Relaxed structures from a DFT study of an O vacancy near the interface of amorphous Al2O3 on amorphous InGa3Zn2O8

They can include metastable forms and reference structures, such as a clean host or a free molecule. Learned potentials proposed many of the starting structures, and made any amorphous part.

A periodic cell (Al52Ga30In10O157Zn20, charge +2), relaxed in r2SCAN:
269
Lattice="11 0 0 0 11 0 0 0 25.3497" pbc="T T T"
O 7.853 9.415 0.237
O 0.11 9.763 0.204
Ga 8.48 4.086 0.258
In 2.549 3.9 0.481
Zn 7.388 0.339 0.714
Zn 3.589 0.64 0.691
O 5.631 7.244 0.733
Ga 5.545 5.242 0.996
Ga 3.539 7.396 0.975
O 1.542 7.747 0.977
O 3.697 5.513 1.127
Ga 9.472 9.286 1.087
O 5.706 3.187 1.236
O 9.109 5.611 1.156
In 0.176 6.179 1.401
O 9.049 2.935 1.58
O 0.274 0.849 1.727
O 2.933 2.213 1.679
Zn 10.978 2.788 1.686
O 3.199 10.041 1.685
Zn 1.321 9.965 1.921
O 6.158 0.342 2.228
O 9.908 7.882 2.227
O 8.867 10.677 2.201
O 0.915 4.343 2.314
Ga 6.012 2.108 2.645
O 6.02 5.544 2.81
Zn 8.333 6.443 2.771
O 3.934 7.814 2.776
O 7.288 8.041 3.131
Ga 10.188 0.397 3.285
Zn 8.746 3.677 3.305
Ga 5.644 7.325 3.375
Ga 3.79 9.793 3.412
Ga 2.844 1.993 3.486
O 0.893 6.671 3.637
O 0.317 9.861 3.623
In 7.214 10.064 3.562
O 7.312 2.46 3.891
O 4.635 2.552 3.889
Zn 4.801 4.601 3.939
Ga 10.7 8.076 3.931
O 2.824 0.29 4.073
Ga 1.298 4.727 4.08
O 10.001 1.966 4.274
O 8.711 5.268 4.302
Zn 2.746 7.099 4.27
O 5.348 9.69 4.379
O 1.783 2.904 4.63
O 3.089 5.216 4.638
O 8.729 10.743 4.901
O 2.879 8.861 5.012
Ga 8.275 1.568 5.225
O 5.131 7.194 5.175
Zn 1.592 10.348 5.156
Ga 5.443 2.44 5.604
O 5.897 4.241 5.632
O 10.029 7.991 5.595
O 0.515 4.713 5.794
Zn 10.656 2.945 5.94
O 6.602 1.08 6.018
Ga 4.54 8.814 5.983
In 7.793 5.012 6.222
Zn 4.781 5.846 6.439
O 8.711 2.87 6.523
In 2.412 3.849 6.577
Zn 10.738 6.337 6.606
In 9.158 9.599 6.701
O 0.521 10.29 6.69
O 4.014 2.424 6.758
O 4.497 10.427 6.965
O 7.113 9.182 7.163
O 1.373 7.048 7.397
Ga 6.273 10.794 7.374
O 0.927 2.462 7.463
O 9.208 5.697 7.492
O 6.314 6.007 7.646
Zn 1.462 0.571 7.805
O 3.618 5.084 7.753
O 4.202 8.038 7.796
Ga 0.862 8.719 7.76
O 8.898 0.262 8.103
O 10.12 8.767 8.43
Ga 4.436 1.927 8.473
In 8.05 2.22 8.529
O 6.133 1.188 8.648
Zn 2.872 6.691 8.716
Ga 3.845 9.792 8.677
In 6.195 7.835 8.753
O 3.149 0.734 8.896
O 2.005 9.558 8.873
Ga 5.476 4.836 8.974
O 7.144 4.009 9.107
Ga 0.381 2.749 9.25
Zn 8.786 5.136 9.277
O 9.663 3.234 9.558
O 5.52 9.743 9.556
O 0.268 0.884 9.73
O 4.516 3.307 9.67
O 1.627 3.976 9.825
Ga 9.596 10.966 9.827
Ga 9.508 7.911 9.922
O 4.87 6.313 9.96
O 7.78 7.337 9.974
Zn 1.927 0.051 10.382
O 10.046 6.234 10.411
Zn 6.308 0.252 10.549
O 8.203 1.032 10.569
O 2.068 6.944 10.58
Ga 3.093 3.365 10.828
O 9.821 9.483 10.974
In 0.744 5.405 11.205
O 3.048 9.791 11.269
O 2.469 1.758 11.494
In 9.165 2.617 11.694
Zn 7.887 6.321 11.737
Ga 4.489 6.362 11.768
Ga 2.213 8.295 11.855
O 5.342 1.027 12.046
O 3.562 4.686 12.039
O 0.016 3.54 12.069
O 8.204 4.465 12.147
O 6.118 6.899 12.428
Zn 3.7 0.166 12.493
O 10.3 1.043 12.785
Ga 1.072 1.548 12.75
Ga 9.887 9.123 12.838
O 3.51 7.472 12.938
O 8.54 7.847 12.964
O 0.665 8.345 12.983
O 0.708 5.653 13.308
O 1.986 0.044 13.444
Ga 6.212 1.851 13.405
Ga 6.781 8.245 13.547
O 8.056 2.109 13.628
O 6.01 3.662 13.69
Al 0.18 4.068 13.849
Zn 4.136 4.113 13.752
Al 7.838 4.101 13.838
O 6.594 10.038 13.787
O 1.385 2.77 14.028
Al 0.75 7.085 14.274
O 9.736 10.031 14.434
Ga 9.467 0.943 14.564
O 9.552 4.05 14.592
O 7.516 5.612 14.813
Al 3.78 7.497 14.755
O 4.229 5.705 14.99
O 5.549 1.36 15.122
O 5.782 7.624 15.098
O 3.411 9.293 15.067
Al 2.046 10.47 15.079
O 2.14 6.83 15.286
O 10.382 7.296 15.331
Al 6.513 10.847 15.322
O 3.336 3.419 15.491
Al 5.894 5.803 15.635
Al 8.824 6.498 15.71
Al 1.521 2.489 15.797
O 0.856 4.289 15.842
Al 2.565 5.114 15.811
O 8.105 0.382 15.916
O 10.579 1.913 15.87
Al 9.992 9.009 15.94
O 2.351 0.925 16.028
O 0.739 9.662 16.005
O 8.309 8.218 16.071
Al 4.85 2.712 16.155
Al 9.882 3.589 16.367
O 5.864 4.147 16.501
O 5.791 9.812 16.537
Al 6.65 8.217 16.735
Al 4.12 9.351 16.695
O 8.182 2.918 16.962
O 9.076 5.217 16.952
O 4.135 7.657 17.073
O 6.748 6.395 17.202
Al 7.389 4.469 17.373
Al 8.081 1.253 17.456
O 2.649 5.262 17.561
O 4.404 1.97 17.659
O 1.651 2.556 17.748
Al 1.239 9.646 17.723
O 3.02 10.19 17.678
Al 2.8 1.027 17.888
Al 2.866 6.944 18.041
O 10.275 9.148 18.074
O 10.455 3.5 18.186
O 1.47 7.985 18.202
O 6.641 0.676 18.319
Al 1.279 4.325 18.331
O 9.485 0.858 18.463
Al 0.049 1.819 18.519
O 6.979 8.578 18.461
O 1.019 0.208 18.573
O 0.257 5.76 18.624
Al 9.585 5.087 18.939
Al 10.851 7.474 18.949
Al 7.364 6.879 18.966
O 7.605 4.827 19.11
O 9.112 6.892 19.102
Al 5.236 1.61 19.206
Al 6.533 10.127 19.306
Al 9.601 10.295 19.314
O 3.503 0.948 19.669
O 3.418 6.738 19.702
O 4.994 9.325 19.859
O 1.965 4.194 20.068
O 5.993 6.46 20.061
O 0.579 1.882 20.244
O 6.065 2.939 20.152
O 8.077 10.214 20.196
Al 1.144 0.142 20.449
Al 4.766 7.675 20.407
Al 6.244 4.72 20.531
O 5.794 0.496 20.623
O 2.295 9.735 20.626
O 9.897 4.702 20.662
O 0.284 7.557 20.684
Al 3.958 10.536 20.702
Al 2.979 5.439 20.815
O 10.587 10.312 20.756
Al 1.373 3.012 21.274
O 4.438 4.612 21.403
Al 6.675 1.838 21.5
Al 0.109 5.873 21.525
Al 1.847 8.142 21.532
O 7.354 8.088 21.746
O 1.875 6.253 21.917
O 3.788 8.075 21.851
Al 7.908 9.723 21.872
O 8.351 2.399 21.987
Al 8.979 4.237 22.135
O 7.273 4.903 22.054
O 1.14 0.413 22.255
O 2.762 2.44 22.313
O 0.487 4 22.416
O 4.037 10.918 22.522
Al 10.804 10.198 22.598
Al 4.213 3.4 22.69
O 9.773 6.134 22.675
Al 8.711 7.507 22.747
O 7.217 0.159 22.796
O 9.332 9.197 22.826
O 5.709 2.459 22.871
Al 2.587 0.794 23.081
O 1.035 8.858 23.073
Al 4.428 7.876 23.445
Al 8.566 1.463 23.502
Al 6.661 5.709 23.52
O 5.084 6.306 23.521
Al 5.52 10.833 23.527
O 10.067 0.572 23.867
O 5.668 9.109 23.934
O 9.353 3.78 23.958
Al 0.131 3.937 24.103
O 7.71 7.015 24.149
O 4.113 3.469 24.456
O 2.086 0.296 24.704
O 3.222 8.236 24.651
Al 5.777 2.601 24.81
Al 1.507 8.722 24.773
O 5.178 0.831 24.935
O 7.558 1.892 24.889
O 6.745 4.565 24.916
O 0.648 2.547 25.076
O 0.96 5.146 25.052
Al 6.726 8.178 25.058
Al 0.377 0.736 25.188

A periodic cell (Al52Ga30In10O157Zn20, charge +2), relaxed in r2SCAN:
269
Lattice="11 0 0 0 11 0 0 0 25.3497" pbc="T T T"
Ga 8.411 4.175 0.35
O 7.762 9.442 0.271
O 10.984 9.75 0.288
In 2.714 3.783 0.533
Zn 7.285 0.38 0.606
Zn 3.574 0.587 0.695
O 5.591 7.206 0.685
Ga 5.56 5.243 1.041
Ga 3.582 7.355 1.021
O 1.578 7.693 1.068
Ga 9.377 9.336 1.137
O 5.672 3.221 1.223
O 3.698 5.459 1.179
O 9.034 5.683 1.225
Zn 10.965 2.956 1.495
In 0.073 6.262 1.55
O 9.039 2.999 1.597
O 0.312 1.066 1.683
O 3.03 2.157 1.741
O 3.209 9.987 1.677
Zn 1.347 9.536 1.756
O 6.135 0.383 2.211
O 8.86 10.759 2.232
O 0.908 4.463 2.313
O 9.851 7.942 2.295
Ga 5.99 2.144 2.645
O 3.928 7.784 2.814
O 6.025 5.602 2.85
Zn 8.259 6.452 2.873
Ga 10.292 0.5 3.146
O 7.266 8.091 3.124
Zn 8.78 3.653 3.365
Ga 3.773 9.814 3.418
Ga 2.853 1.999 3.531
Ga 5.634 7.396 3.469
O 0.361 9.914 3.532
In 7.206 10.127 3.545
O 0.835 6.744 3.72
O 7.3 2.466 3.897
O 4.635 2.613 3.91
Zn 4.788 4.654 3.963
Ga 10.664 8.187 3.976
O 2.891 0.315 4.14
Ga 1.278 4.755 4.095
O 9.986 1.949 4.285
O 8.717 5.262 4.346
Zn 2.703 7.121 4.304
O 5.343 9.652 4.364
O 1.758 2.927 4.624
O 3.064 5.243 4.661
O 2.86 8.88 5.023
O 8.646 10.723 4.968
Zn 1.567 10.381 5.115
Ga 8.269 1.55 5.223
O 5.131 7.212 5.247
Ga 5.438 2.48 5.614
O 10.007 8.037 5.636
O 5.893 4.278 5.654
O 0.494 4.72 5.806
Zn 10.654 2.934 5.935
O 6.578 1.116 6.037
Ga 4.505 8.834 6.01
In 7.792 5.011 6.257
O 8.703 2.874 6.517
Zn 4.774 5.849 6.484
In 2.393 3.871 6.59
Zn 10.723 6.356 6.591
In 9.109 9.618 6.727
O 0.52 10.324 6.668
O 4.005 2.454 6.77
O 4.47 10.445 6.984
O 7.075 9.197 7.218
O 1.343 7.083 7.397
Ga 6.247 10.818 7.362
O 0.923 2.465 7.463
O 9.201 5.735 7.51
O 6.309 6.018 7.686
Ga 0.841 8.761 7.739
Zn 1.487 0.581 7.789
O 3.583 5.106 7.773
O 4.177 8.06 7.827
O 8.896 0.286 8.106
Ga 4.434 1.948 8.481
In 8.041 2.22 8.515
O 10.112 8.834 8.46
O 6.122 1.19 8.662
Zn 2.848 6.723 8.699
Ga 3.829 9.812 8.708
In 6.175 7.854 8.786
O 3.144 0.766 8.921
O 1.982 9.601 8.862
Ga 5.495 4.851 9.01
O 7.154 4.009 9.124
Ga 0.377 2.755 9.25
Zn 8.801 5.132 9.284
O 9.654 3.234 9.54
O 5.483 9.741 9.609
O 4.527 3.326 9.681
O 0.255 0.904 9.751
O 1.631 3.99 9.803
Ga 9.601 10.955 9.817
Ga 9.505 7.927 9.924
O 4.879 6.324 9.982
O 7.776 7.363 9.995
Zn 1.903 0.078 10.389
O 10.05 6.25 10.403
Zn 6.308 0.247 10.553
O 8.2 1.015 10.572
O 2.074 6.979 10.57
Ga 3.092 3.39 10.82
O 9.826 9.489 10.992
In 0.766 5.44 11.165
O 3.025 9.819 11.269
O 2.471 1.797 11.517
In 9.144 2.602 11.664
Zn 7.888 6.325 11.735
Ga 4.492 6.375 11.78
Ga 2.213 8.316 11.861
O 5.344 1.041 12.042
O 0.008 3.549 11.979
O 3.54 4.71 12.041
O 8.234 4.471 12.146
O 6.124 6.897 12.44
Zn 3.702 0.191 12.478
O 10.313 1.091 12.801
Ga 1.088 1.587 12.778
Ga 9.89 9.113 12.845
O 3.511 7.489 12.938
O 8.55 7.833 12.979
O 0.675 8.35 12.994
O 0.678 5.661 13.291
O 1.997 0.087 13.449
Ga 6.211 1.859 13.402
Ga 6.791 8.25 13.548
O 8.056 2.124 13.626
O 6.01 3.672 13.659
Al 0.098 4.073 13.698
Zn 4.138 4.117 13.742
Al 7.836 4.099 13.827
O 6.604 10.045 13.773
O 1.323 2.857 14.056
Al 0.753 7.082 14.278
O 9.74 10.034 14.428
Ga 9.473 0.943 14.561
O 9.573 4.064 14.587
O 7.519 5.607 14.799
Al 3.786 7.505 14.754
O 4.239 5.71 14.979
O 5.554 1.364 15.118
O 5.783 7.63 15.088
O 3.417 9.303 15.056
Al 2.061 10.489 15.073
O 2.146 6.811 15.281
O 10.389 7.297 15.338
Al 6.525 10.851 15.309
O 3.342 3.418 15.476
Al 5.899 5.809 15.618
Al 8.825 6.503 15.69
Al 1.495 2.494 15.817
Al 2.607 5.112 15.831
O 8.115 0.38 15.906
O 10.581 1.909 15.857
Al 9.993 9.015 15.946
O 2.362 0.947 16.018
O 8.301 8.216 16.043
O 0.752 9.678 15.977
O 0.906 4.276 16.086
Al 4.847 2.705 16.156
Al 9.883 3.57 16.359
O 5.858 4.147 16.475
O 5.804 9.819 16.523
Al 6.652 8.222 16.728
Al 4.133 9.372 16.682
O 8.173 2.908 16.928
O 9.062 5.206 16.926
O 4.146 7.678 17.059
O 6.742 6.398 17.184
Al 7.378 4.454 17.345
Al 8.083 1.249 17.448
O 2.732 5.28 17.582
O 4.416 1.982 17.674
Al 1.258 9.666 17.687
O 3.03 10.211 17.659
O 1.645 2.517 17.784
Al 2.809 1.041 17.901
Al 2.878 6.971 18.026
O 10.245 9.134 17.978
Al 1.239 4.337 18.148
O 10.424 3.471 18.176
O 1.474 8.004 18.154
O 6.649 0.667 18.306
O 9.49 0.844 18.449
O 0.232 5.775 18.483
O 6.992 8.578 18.459
O 1.014 0.197 18.571
Al 0.048 1.814 18.555
Al 9.579 5.09 18.85
Al 7.357 6.862 18.945
Al 10.848 7.47 18.859
O 7.593 4.822 19.074
O 9.109 6.895 19.074
Al 5.26 1.611 19.22
Al 6.53 10.128 19.313
Al 9.584 10.257 19.252
O 3.473 0.955 19.676
O 3.376 6.795 19.718
O 4.986 9.31 19.833
O 1.854 4.215 20
O 5.986 6.43 20.039
O 6.156 2.876 20.181
O 8.09 10.243 20.196
O 0.537 1.828 20.308
Al 1.155 0.097 20.431
Al 4.798 7.668 20.401
Al 6.247 4.668 20.506
O 5.748 0.466 20.587
O 9.907 4.69 20.551
O 0.354 7.495 20.584
O 2.321 9.698 20.601
O 10.647 10.132 20.628
Al 2.977 5.376 20.71
Al 3.972 10.547 20.7
Al 1.28 3.074 21.25
O 4.413 4.521 21.281
Al 0.126 5.852 21.392
Al 1.975 8.027 21.401
Al 6.725 1.724 21.593
O 7.355 8.133 21.736
O 3.828 8.069 21.839
O 1.918 6.181 21.874
Al 7.891 9.78 21.886
Al 8.983 4.284 22.017
O 7.289 4.915 22.01
O 8.398 2.449 22.061
O 1.058 0.21 22.295
O 2.651 2.455 22.281
O 0.4 4.119 22.381
Al 10.95 9.809 22.385
O 9.741 6.13 22.545
O 3.94 10.95 22.533
Al 4.178 3.356 22.622
O 7.016 0.094 22.71
Al 8.688 7.521 22.72
O 5.686 2.46 22.844
O 9.352 9.224 22.828
O 1.067 8.545 22.997
Al 2.465 0.824 23.083
O 5.111 6.2 23.362
Al 4.427 7.746 23.423
Al 6.695 5.688 23.497
Al 5.429 10.78 23.516
Al 8.857 2.05 23.746
O 9.338 3.887 24.004
Al 0.064 4.556 24.036
O 5.536 9.056 23.988
O 7.703 7.038 24.129
O 10.095 0.994 24.23
O 4.13 3.466 24.393
Al 1.383 7.667 24.534
O 3.142 7.757 24.581
O 0.477 6.141 24.713
O 2.031 0.657 24.762
Al 5.752 2.597 24.766
O 5.193 0.805 24.942
O 7.512 2.016 24.888
O 6.742 4.628 24.939
O 0.837 3.447 25.137
Al 6.689 8.181 25.058
Al 0.339 0.512 25.314

A periodic cell (Al52Ga30In10O157Zn20, charge +2), relaxed in r2SCAN:
269
Lattice="11 0 0 0 11 0 0 0 25.3497" pbc="T T T"
Al 0.311 0.526 0.009
O 7.769 9.442 0.265
Ga 8.334 4.161 0.356
O 5.478 7.091 0.405
O 10.946 9.787 0.355
In 2.67 3.73 0.557
Zn 7.374 0.415 0.674
Zn 3.536 0.548 0.69
Ga 5.536 5.225 1.051
Ga 3.415 7.198 1.089
O 5.7 3.245 1.22
O 8.993 5.692 1.167
Ga 9.367 9.325 1.168
O 3.683 5.34 1.311
In 0.043 6.269 1.465
O 1.641 7.549 1.485
O 8.967 3.007 1.619
Zn 10.897 2.955 1.576
O 0.295 1.09 1.731
O 3.058 2.121 1.743
Zn 1.344 9.434 1.672
O 3.19 9.954 1.658
O 6.118 0.389 2.197
O 8.829 10.776 2.23
O 0.859 4.477 2.297
O 9.831 7.911 2.301
Ga 5.951 2.142 2.64
O 6.043 5.632 2.825
Zn 8.257 6.462 2.847
O 4.003 7.759 2.79
O 7.241 8.117 3.006
Ga 10.282 0.475 3.174
Zn 8.722 3.668 3.386
Ga 3.765 9.786 3.39
Ga 2.833 1.976 3.53
Ga 5.66 7.412 3.526
O 0.326 9.892 3.542
In 7.18 10.136 3.543
O 7.255 2.468 3.904
O 4.606 2.631 3.893
Zn 4.749 4.681 3.914
O 0.732 6.681 3.893
Ga 10.632 8.171 3.99
O 2.9 0.292 4.137
Ga 1.231 4.761 4.097
Zn 2.627 7.123 4.164
O 9.954 1.948 4.292
O 8.686 5.288 4.339
O 5.333 9.621 4.351
O 1.736 2.925 4.597
O 3.04 5.261 4.631
O 2.859 8.842 4.979
O 8.623 10.728 4.956
Zn 1.561 10.342 5.086
Ga 8.241 1.552 5.222
O 5.207 7.211 5.297
Ga 5.43 2.502 5.586
O 5.87 4.3 5.618
O 9.931 8.044 5.64
O 0.467 4.678 5.829
Zn 10.62 2.911 5.95
O 6.541 1.109 6.01
Ga 4.472 8.806 6.005
In 7.761 5.036 6.248
O 8.659 2.886 6.513
Zn 4.737 5.826 6.476
Zn 10.7 6.352 6.534
In 2.369 3.858 6.568
O 0.518 10.314 6.648
In 9.085 9.633 6.722
O 4 2.461 6.753
O 4.436 10.425 6.968
O 7.058 9.209 7.224
Ga 6.209 10.82 7.335
O 1.279 7.088 7.414
O 0.916 2.438 7.455
O 9.177 5.758 7.495
O 6.284 5.997 7.69
Ga 0.807 8.77 7.744
Zn 1.503 0.566 7.759
O 3.531 5.106 7.754
O 4.148 8.05 7.829
O 8.905 0.313 8.076
Ga 4.426 1.956 8.464
In 8.034 2.221 8.515
O 10.088 8.902 8.493
O 6.112 1.189 8.642
Zn 2.805 6.714 8.669
Ga 3.812 9.805 8.706
In 6.158 7.851 8.771
O 3.142 0.771 8.913
O 1.963 9.614 8.852
Ga 5.514 4.848 9.028
Ga 0.38 2.741 9.239
O 7.164 4.006 9.161
Zn 8.816 5.124 9.26
O 9.661 3.236 9.528
O 5.465 9.736 9.603
O 4.522 3.334 9.666
O 0.246 0.904 9.763
O 1.626 3.987 9.795
Ga 9.609 10.933 9.78
Ga 9.483 7.94 9.928
O 4.885 6.321 9.979
O 7.753 7.391 10.002
Zn 1.894 0.091 10.379
O 10.027 6.258 10.397
Zn 6.317 0.238 10.528
O 2.046 6.982 10.542
O 8.209 1.004 10.553
Ga 3.091 3.401 10.81
O 9.819 9.494 11.005
In 0.748 5.442 11.142
O 3.016 9.828 11.252
O 2.48 1.807 11.514
In 9.154 2.59 11.65
Zn 7.899 6.322 11.722
Ga 4.513 6.368 11.769
Ga 2.203 8.317 11.824
O 5.36 1.046 12.016
O 0.013 3.546 11.968
O 3.55 4.713 12.037
O 8.254 4.47 12.14
Zn 3.719 0.199 12.444
O 6.136 6.883 12.453
O 10.336 1.105 12.821
Ga 1.113 1.598 12.79
Ga 9.899 9.112 12.846
O 3.519 7.499 12.891
O 8.566 7.822 12.985
O 0.688 8.357 12.984
O 0.672 5.671 13.272
Ga 6.22 1.873 13.373
O 2.039 0.106 13.455
Ga 6.809 8.249 13.542
O 8.064 2.136 13.614
O 6.008 3.683 13.644
Al 0.102 4.081 13.675
Zn 4.128 4.133 13.748
O 6.621 10.044 13.748
Al 7.841 4.102 13.813
O 1.34 2.885 14.059
Al 0.772 7.086 14.265
O 9.761 10.034 14.431
Ga 9.5 0.944 14.564
O 9.591 4.066 14.59
Al 3.793 7.513 14.683
O 7.528 5.615 14.781
O 4.252 5.732 14.98
O 5.567 1.371 15.09
O 5.775 7.646 15.084
O 3.446 9.286 15.064
Al 2.109 10.507 15.076
O 2.173 6.833 15.258
O 10.411 7.295 15.331
Al 6.538 10.857 15.28
O 3.361 3.452 15.499
Al 5.913 5.832 15.606
Al 8.839 6.508 15.661
Al 1.558 2.542 15.819
O 8.126 0.391 15.885
O 10.612 1.92 15.873
Al 2.654 5.175 15.894
Al 10.022 9.009 15.94
O 2.398 0.978 16.017
O 8.31 8.213 16.022
O 0.794 9.685 15.956
Al 4.875 2.714 16.131
O 0.972 4.311 16.121
Al 9.876 3.558 16.355
O 5.873 4.162 16.444
O 5.829 9.832 16.501
Al 6.664 8.238 16.724
Al 4.173 9.34 16.685
O 8.173 2.897 16.93
O 9.049 5.204 16.904
O 6.748 6.411 17.172
O 4.228 7.695 17.208
Al 7.379 4.45 17.319
Al 8.097 1.232 17.44
O 3.091 10.231 17.637
O 4.473 2.003 17.658
O 2.768 5.336 17.665
Al 1.327 9.67 17.653
O 1.7 2.555 17.814
Al 2.867 1.059 17.89
O 10.261 9.107 17.919
Al 1.23 4.377 18.111
O 10.436 3.467 18.15
Al 2.978 7.01 18.216
O 1.527 8.023 18.161
O 6.681 0.641 18.32
O 9.519 0.818 18.419
O 0.188 5.786 18.383
O 7.022 8.602 18.448
O 1.061 0.21 18.512
Al 0.077 1.809 18.496
Al 9.558 5.108 18.804
Al 10.883 7.464 18.82
Al 7.336 6.865 18.911
O 7.59 4.832 19.041
O 9.105 6.918 19.1
Al 5.308 1.621 19.206
Al 9.611 10.222 19.197
Al 6.577 10.111 19.359
O 3.571 0.95 19.656
O 3.148 6.869 19.975
O 6.025 6.437 20.095
O 6.17 2.911 20.179
O 1.7 4.347 20.151
O 5.224 9.236 20.197
O 8.158 10.233 20.213
O 0.549 1.795 20.264
Al 1.196 0.081 20.364
Al 6.305 4.68 20.497
O 9.88 4.666 20.488
O 0.517 7.347 20.51
O 2.429 9.757 20.474
O 10.745 10.008 20.504
O 5.816 0.52 20.598
Al 4.076 10.542 20.728
Al 2.955 5.388 20.869
Al 2.2 8.08 21.106
Al 5.47 7.724 21.207
Al 1.201 3.034 21.265
O 4.385 4.497 21.347
Al 0.121 5.77 21.289
Al 6.726 1.766 21.596
O 7.241 8.209 21.78
Al 7.906 9.852 21.902
Al 9.062 4.217 22.005
O 7.358 4.888 22.006
O 3.819 8.184 22.016
O 8.404 2.417 22.065
O 1.048 0.134 22.235
O 1.871 5.982 22.212
O 2.572 2.436 22.302
Al 0.023 9.673 22.256
O 0.151 3.933 22.384
O 3.949 0.003 22.535
O 9.774 6.171 22.458
Al 4.13 3.287 22.621
Al 8.697 7.516 22.687
O 9.378 9.187 22.712
O 7.019 0.105 22.763
O 1.158 8.435 22.757
O 5.664 2.448 22.852
O 5.394 6.582 22.859
Al 2.417 0.772 23.076
Al 6.739 5.705 23.456
Al 4.384 7.795 23.616
Al 5.412 10.844 23.559
Al 1.544 6.993 23.688
Al 8.813 2.025 23.765
O 9.271 3.866 24.047
Al 0.024 4.344 24.082
O 7.737 7.061 24.108
O 5.474 9.133 24.106
O 10.057 1.005 24.279
O 4.105 3.55 24.377
O 3.025 7.345 24.576
O 0.518 5.941 24.667
O 1.993 0.614 24.751
Al 5.72 2.625 24.773
O 7.473 2.025 24.904
O 6.664 4.638 24.868
O 5.124 0.876 24.95
Al 6.694 8.19 25.064
O 0.818 3.263 25.165
